Relaxed structures from a DFT study of gaseous Ge(OH); name: hydroxogermanium

They can include metastable forms and fragments. An ion may have rearranged or come apart. Learned potentials proposed many of the starting structures.

The neutral form of Ge(OH) (1 Ge, 1 H and 1 O atoms, doublet), relaxed in ωB97X-D3(BJ):
3
pbc="F F F"
Ge -0.396 0.316 -1.261
O 0.109 0.28 0.452
H 0.287 -0.596 0.809

The cation of Ge(OH) (1 Ge, 1 H and 1 O atoms, charge +1, singlet), relaxed in ωB97X-D3(BJ):
3
pbc="F F F"
Ge -0.408 0.483 -1.284
O 0.065 -0.079 0.21
H 0.343 -0.404 1.074

The anion of Ge(OH) (1 Ge, 1 H and 1 O atoms, charge -1, triplet), relaxed in ωB97X-D3(BJ):
3
pbc="F F F"
Ge -0.39 0.333 -1.297
O 0.126 0.293 0.528
H 0.264 -0.626 0.769
